Relaxed structures: R-3 MgPdF6(11-20) on R-3m TlBiTe2(10-11)

2 cells of MgPdF6(11-20) on 2 of TlBiTe2(10-11), with [1-100] along [01-1-1]; the film is strained by −1.3% and −4.2% in the plane and +1.6% along its normal. The learned potential PET-MAD placed the film on the substrate, for up to three pairs of terminations. DFT then relaxed up to 6 Å on each side of the interface, with the rest of the substrate held and the rest of the film rigid, and the same atoms of each slab alone.

The interface (12 Bi, 96 F, 16 Mg, 16 Pd, 24 Te and 12 Tl atoms), relaxed in r2SCAN+rVV10:
176
Lattice="-2.2658 7.9116 0 -9.063 0 0 0 0 57.6" pbc="T T F"
Tl -6.84 4.03 7.102
Te -9.037 6.234 7.916
Te -4.564 6.217 7.914
Bi -4.537 0.015 9.004
Bi -0.061 0.148 9.097
Te -2.237 2.235 9.926
Te -6.831 2.26 9.894
Tl -9.094 4.527 10.744
Tl -4.502 4.507 10.735
Te -6.789 6.936 11.81
Te -2.273 6.94 11.821
Bi -6.797 1.036 12.796
Bi -2.266 1.036 12.796
Te -9.063 2.997 13.793
Te -4.532 2.997 13.793
Tl -6.797 5.316 14.731
Tl -2.266 5.316 14.731
Te -9.063 7.635 15.668
Te -4.532 7.635 15.668
Bi -9.063 1.685 16.666
Bi -4.532 1.685 16.666
Te -6.797 3.646 17.664
Te -2.266 3.646 17.664
Tl -9.063 5.965 18.601
Tl -4.532 5.965 18.601
Te -9.063 0.373 19.539
Te -4.532 0.373 19.539
Bi -6.797 2.334 20.536
Bi -2.266 2.334 20.536
Te -9.063 4.295 21.534
Te -4.532 4.295 21.534
Tl -6.797 6.614 22.472
Tl -2.266 6.614 22.472
Te -6.797 1.021 23.409
Te -2.266 1.021 23.409
Bi -9.063 2.982 24.407
Bi -4.532 2.982 24.407
Te -6.735 5.019 25.292
Te -2.323 4.893 25.394
Tl -4.334 7.334 26.426
Tl -9.176 6.833 26.923
Te -4.37 1.712 27.28
Te -9.192 1.842 27.269
Te -6.095 5.128 27.967
Bi -3.092 4.082 28.763
Te -9.13 4.1 28.888
Bi -6.827 1.847 29.249
F -8.396 7.737 29.16
F -10.936 6.683 29.552
F -1.235 0.891 30.22
Tl -5.963 7.583 30.204
F -2.789 2.803 30.51
F -4.064 5.086 30.526
F -7.551 5.562 30.485
F -5.444 2.627 30.83
Pd -8.613 0.201 30.893
Pd -5.471 4.396 31.746
F -9.264 7.393 31.67
Mg -1.881 1.747 31.938
F -8.765 1.872 32.118
F -9.817 4.652 32.234
Mg -8.296 5.774 32.172
F -3.814 1.034 32.426
F -5.481 6.194 32.472
F -7.202 4.135 32.821
F -1.414 0.178 32.903
F -6.279 1.623 33.19
F -3.051 5.503 33.201
F -2.359 2.951 33.327
F -7.635 6.914 33.492
Mg -7.778 2.56 33.907
Pd -1.613 4.562 34.019
Mg -4.339 6.703 34.022
Pd -4.847 0.731 34.1
F -9.183 3.602 34.718
F -9.881 6.185 34.701
F -4.308 2.4 34.847
F -8.435 0.994 34.882
F -5.061 5.027 34.89
F -5.689 7.736 34.967
F -6.748 3.086 35.59
F -5.955 0.38 35.657
F -1.788 1.687 35.653
F -2.551 4.346 35.696
F -7.484 5.6 35.671
F -3.28 6.993 35.657
Pd -0.397 0.69 36.478
Mg -3.23 2.666 36.478
Pd -6.062 4.646 36.478
Mg -8.895 6.622 36.478
F -8.818 2.28 37.317
F -4.656 3.663 37.294
F -5.419 6.235 37.317
F -10.32 7.619 37.294
F -3.913 1.031 37.362
F -9.577 4.987 37.362
F -1.412 0.346 38.062
F -6.331 1.674 38.13
F -2.176 3.055 38.11
F -7.077 4.302 38.062
F -2.932 5.63 38.13
F -7.84 7.011 38.11
Pd -4.929 0.69 38.947
Mg -7.762 2.666 38.946
Pd -1.53 4.646 38.947
Mg -4.363 6.622 38.946
F -8.444 1.031 39.831
F -4.286 2.28 39.785
F -9.188 3.663 39.762
F -5.046 4.987 39.831
F -9.95 6.235 39.785
F -5.789 7.619 39.762
F -5.944 0.346 40.53
F -2.545 4.302 40.53
F -1.8 1.674 40.598
F -6.708 3.055 40.578
F -7.464 5.63 40.598
F -3.309 7.011 40.578
Pd -0.397 0.69 41.415
Mg -3.23 2.666 41.414
Pd -6.062 4.646 41.415
Mg -8.895 6.622 41.414
F -4.656 3.663 42.23
F -10.32 7.619 42.23
F -3.913 1.031 42.299
F -8.818 2.28 42.254
F -9.577 4.987 42.299
F -5.419 6.235 42.254
F -1.412 0.346 42.999
F -2.176 3.055 43.047
F -7.077 4.302 42.999
F -7.84 7.011 43.047
F -6.331 1.674 43.066
F -2.932 5.63 43.066
Pd -4.929 0.69 43.883
Mg -7.762 2.666 43.883
Pd -1.53 4.646 43.883
Mg -4.363 6.622 43.883
F -8.445 0.982 44.693
F -9.183 3.663 44.705
F -5.046 4.938 44.693
F -5.784 7.619 44.705
F -4.276 2.271 44.753
F -9.94 6.226 44.753
F -5.957 0.332 45.465
F -1.842 1.634 45.491
F -2.559 4.288 45.465
F -7.506 5.59 45.491
F -6.71 3.04 45.583
F -3.311 6.995 45.583
Pd -0.378 0.728 46.287
Pd -6.043 4.684 46.287
Mg -3.23 2.644 46.424
Mg -8.894 6.6 46.424
F -8.833 2.396 46.984
F -5.434 6.351 46.984
F -4.619 3.777 47.165
F -10.284 7.733 47.165
F -3.892 1.068 47.427
F -9.556 5.024 47.427
F -1.3 0.547 47.973
F -6.965 4.503 47.973
F -2.234 3.089 48.051
F -7.898 7.045 48.051
F -6.481 1.777 48.326
F -3.083 5.733 48.326
Mg -7.924 2.981 48.519
Mg -4.525 6.937 48.519
Pd -5.022 0.727 49.013
Pd -1.624 4.683 49.013
F -9.227 3.606 49.71
F -5.828 7.562 49.71
F -4.376 2.24 49.877
F -10.041 6.196 49.877
F -6.071 0.335 50.489
F -2.672 4.291 50.489

The strained slab of R-3 MgPdF6(11-20) alone (96 F, 16 Mg and 16 Pd atoms), relaxed in r2SCAN+rVV10:
128
Lattice="-2.2658 7.9116 0 -9.063 0 0 0 0 34.56" pbc="T T F"
F -5.145 5.228 6.912
F -6.719 3.226 7.588
F -7.644 0.291 7.731
F -1.527 1.559 7.83
F -7.535 5.784 7.95
F -2.953 6.794 8.074
Pd -6.005 4.702 8.472
Pd -0.182 0.508 8.841
Mg -2.965 2.392 8.842
Mg -8.971 6.714 8.823
F -4.426 3.628 8.871
F -3.994 0.94 9.508
F -5.31 6.241 9.469
F -8.722 2.225 9.583
F -9.579 4.984 9.58
F -10.36 7.472 9.986
F -1.556 0.434 10.177
F -6.905 4.224 10.16
F -6.316 1.591 10.332
F -2.109 3.032 10.403
F -2.966 5.501 10.409
F -7.826 6.979 10.393
Mg -7.666 2.741 11.132
Mg -4.364 6.626 11.115
Pd -4.902 0.669 11.186
Pd -1.482 4.644 11.212
F -4.212 2.28 11.957
F -9.085 3.731 12.005
F -9.901 6.224 12.05
F -5.737 7.648 12.01
F -8.368 1.094 12.107
F -4.967 5 12.098
F -5.894 0.369 12.776
F -1.748 1.677 12.838
F -6.654 3.067 12.817
F -2.485 4.303 12.791
F -7.41 5.634 12.835
F -3.274 7.048 12.77
Pd -0.343 0.699 13.658
Mg -3.176 2.675 13.657
Pd -6.007 4.655 13.658
Mg -8.84 6.631 13.657
F -3.858 1.04 14.542
F -8.763 2.289 14.496
F -4.601 3.672 14.473
F -9.523 4.996 14.542
F -5.364 6.245 14.496
F -10.266 7.628 14.473
F -1.358 0.355 15.242
F -7.022 4.311 15.242
F -6.276 1.683 15.309
F -2.121 3.064 15.29
F -2.878 5.639 15.309
F -7.786 7.02 15.29
Pd -4.874 0.699 16.126
Mg -7.707 2.675 16.126
Pd -1.475 4.655 16.126
Mg -4.309 6.631 16.126
F -9.133 3.672 16.942
F -5.734 7.628 16.942
F -8.39 1.04 17.011
F -4.231 2.289 16.965
F -4.991 4.996 17.011
F -9.896 6.245 16.965
F -5.889 0.355 17.71
F -2.49 4.311 17.71
F -1.745 1.683 17.778
F -6.653 3.064 17.758
F -7.409 5.639 17.778
F -3.254 7.02 17.758
Pd -0.343 0.699 18.595
Mg -3.176 2.675 18.594
Pd -6.007 4.655 18.595
Mg -8.84 6.631 18.594
F -8.763 2.289 19.433
F -4.601 3.672 19.41
F -5.364 6.245 19.433
F -10.266 7.628 19.41
F -3.858 1.04 19.479
F -9.523 4.996 19.479
F -1.358 0.355 20.178
F -6.276 1.683 20.246
F -2.121 3.064 20.226
F -7.022 4.311 20.178
F -2.878 5.639 20.246
F -7.786 7.02 20.226
Pd -4.874 0.699 21.063
Mg -7.707 2.675 21.062
Pd -1.475 4.655 21.063
Mg -4.309 6.631 21.062
F -8.39 0.991 21.873
F -4.221 2.28 21.933
F -9.128 3.672 21.885
F -4.992 4.947 21.873
F -9.885 6.235 21.933
F -5.73 7.628 21.885
F -5.903 0.341 22.645
F -2.504 4.297 22.645
F -1.787 1.643 22.671
F -7.451 5.599 22.671
F -6.655 3.049 22.763
F -3.256 7.005 22.763
Pd -0.324 0.737 23.467
Pd -5.988 4.693 23.467
Mg -3.175 2.653 23.604
Mg -8.84 6.609 23.604
F -8.778 2.405 24.164
F -5.379 6.36 24.164
F -4.565 3.786 24.345
F -10.229 7.742 24.345
F -3.837 1.077 24.607
F -9.501 5.033 24.607
F -1.245 0.556 25.153
F -2.179 3.098 25.231
F -6.91 4.512 25.153
F -7.843 7.054 25.231
F -6.427 1.786 25.505
F -3.028 5.742 25.505
Mg -7.869 2.99 25.699
Mg -4.471 6.946 25.699
Pd -4.968 0.736 26.192
Pd -1.569 4.692 26.192
F -9.172 3.615 26.89
F -5.774 7.571 26.89
F -4.321 2.249 27.057
F -9.986 6.205 27.057
F -6.016 0.344 27.669
F -2.617 4.3 27.669

The interface (12 Bi, 96 F, 16 Mg, 16 Pd, 24 Te and 12 Tl atoms), relaxed in r2SCAN+rVV10:
176
Lattice="-2.2658 7.9116 0 -9.063 0 0 0 0 57.6" pbc="T T F"
Bi -4.571 0.558 7.039
Te -2.198 2.106 7.61
Te -6.864 2.185 7.632
Tl -4.481 4.451 8.483
Tl -9.197 4.736 8.466
Te -6.819 6.919 9.563
Te -2.267 6.917 9.623
Bi -6.9 0.995 10.498
Bi -2.205 1.018 10.506
Te -9.08 3.01 11.434
Te -4.521 3.001 11.502
Tl -6.797 5.316 12.465
Tl -2.266 5.316 12.465
Te -9.063 7.635 13.403
Te -4.532 7.635 13.403
Bi -9.063 1.685 14.4
Bi -4.532 1.685 14.4
Te -6.797 3.646 15.398
Te -2.266 3.646 15.398
Tl -9.063 5.965 16.336
Tl -4.532 5.965 16.336
Te -9.063 0.373 17.273
Te -4.532 0.373 17.273
Bi -6.797 2.334 18.271
Bi -2.266 2.334 18.271
Te -9.063 4.295 19.268
Te -4.532 4.295 19.268
Tl -6.797 6.614 20.206
Tl -2.266 6.614 20.206
Te -6.797 1.021 21.144
Te -2.266 1.021 21.144
Bi -9.063 2.982 22.141
Bi -4.532 2.982 22.141
Te -6.797 4.944 23.139
Te -2.266 4.944 23.139
Tl -9.063 7.263 24.076
Tl -4.532 7.263 24.076
Te -4.458 1.53 24.986
Te -8.972 1.698 24.987
Bi -6.944 3.896 26.032
Bi -2.118 3.674 26.058
Te -4.396 5.629 26.995
Te -9.106 5.662 26.953
Te -5.231 1.508 27.657
Te -2.505 1.986 28.522
F -9.432 2.514 28.572
Tl -8.313 0.569 29.459
F -6.746 4.331 29.588
Bi -4.18 4.376 29.663
Tl -7.499 6.792 30.03
F -4.897 6.492 30.102
F -2.189 5.277 30.231
F -5.609 2.168 30.51
F -1.13 0.922 30.895
Pd -7.341 3.016 30.953
F -3.89 0.402 31.213
F -9.044 3.959 31.269
Pd -3.744 7.103 31.68
Mg -10.264 5.334 31.904
F -7.51 1.48 32.239
Mg -4.721 1.736 32.218
F -3.938 5.255 32.37
F -8.743 6.446 32.38
F -3.013 2.626 32.48
F -2.106 7.146 32.861
F -5.535 3.232 33.026
F -0.69 1.884 33.346
F -6.329 5.871 33.266
F -1.479 4.484 33.546
F -5.06 0.517 33.583
Mg -8.302 0.8 33.983
Mg -4.971 4.724 34.056
Pd -2.115 2.801 34.188
Pd -7.819 6.689 34.166
F -2.799 1.144 34.861
F -8.405 5.012 34.89
F -9.317 7.57 34.94
F -7.648 2.384 34.981
F -3.564 3.728 34.98
F -4.254 6.359 34.973
F -0.33 0.358 35.672
F -5.986 4.337 35.732
F -5.232 1.781 35.766
F -1.108 3.039 35.79
F -1.847 5.711 35.765
F -6.769 7.014 35.774
Mg -3.81 0.773 36.568
Pd -6.643 2.749 36.568
Mg -9.474 4.729 36.568
Pd -3.244 6.705 36.568
F -7.286 1.159 37.407
F -8.049 3.732 37.384
F -3.887 5.115 37.407
F -4.65 7.688 37.384
F -3.127 2.408 37.452
F -8.792 6.364 37.452
F -4.864 0.384 38.2
F -0.709 1.765 38.22
F -5.628 3.093 38.152
F -1.466 4.34 38.2
F -6.374 5.721 38.22
F -2.229 7.048 38.152
Mg -8.341 0.773 39.036
Pd -2.111 2.749 39.036
Mg -4.943 4.729 39.036
Pd -7.776 6.705 39.036
F -2.754 1.159 39.875
F -7.659 2.408 39.921
F -3.517 3.732 39.852
F -8.418 5.115 39.875
F -4.26 6.364 39.921
F -9.181 7.688 39.852
F -1.096 3.093 40.62
F -6.761 7.048 40.62
F -0.333 0.384 40.668
F -5.241 1.765 40.688
F -5.997 4.34 40.668
F -1.842 5.721 40.688
Mg -3.81 0.773 41.504
Pd -6.643 2.749 41.505
Mg -9.474 4.729 41.504
Pd -3.244 6.705 41.505
F -7.286 1.159 42.343
F -8.049 3.732 42.32
F -3.887 5.115 42.343
F -4.65 7.688 42.32
F -3.127 2.408 42.389
F -8.792 6.364 42.389
F -4.864 0.384 43.137
F -5.628 3.093 43.089
F -1.466 4.34 43.137
F -2.229 7.048 43.089
F -0.709 1.765 43.156
F -6.374 5.721 43.156
Mg -8.341 0.773 43.973
Pd -2.111 2.749 43.973
Mg -4.943 4.729 43.973
Pd -7.776 6.705 43.973
F -2.764 1.169 44.843
F -7.658 2.457 44.783
F -3.522 3.732 44.795
F -8.429 5.124 44.843
F -4.26 6.413 44.783
F -9.186 7.688 44.795
F -5.199 1.805 45.581
F -1.083 3.107 45.556
F -1.8 5.761 45.581
F -6.747 7.063 45.556
F -0.331 0.399 45.673
F -5.995 4.355 45.673
Pd -6.662 2.711 46.377
Pd -3.263 6.667 46.377
Mg -3.81 0.795 46.514
Mg -9.475 4.75 46.514
F -7.27 1.044 47.074
F -3.872 4.999 47.074
F -8.085 3.618 47.255
F -4.687 7.574 47.255
F -3.149 2.371 47.517
F -8.813 6.327 47.517
F -4.807 0.35 48.141
F -5.74 2.892 48.063
F -1.408 4.306 48.141
F -2.342 6.848 48.063
F -0.559 1.662 48.416
F -6.223 5.618 48.416
Mg -8.179 0.458 48.609
Mg -4.781 4.414 48.609
Pd -2.018 2.712 49.103
Pd -7.682 6.668 49.103
F -3.478 3.788 49.8
F -9.142 7.744 49.8
F -2.664 1.199 49.967
F -8.329 5.155 49.967
F -0.97 3.104 50.579
F -6.634 7.059 50.579
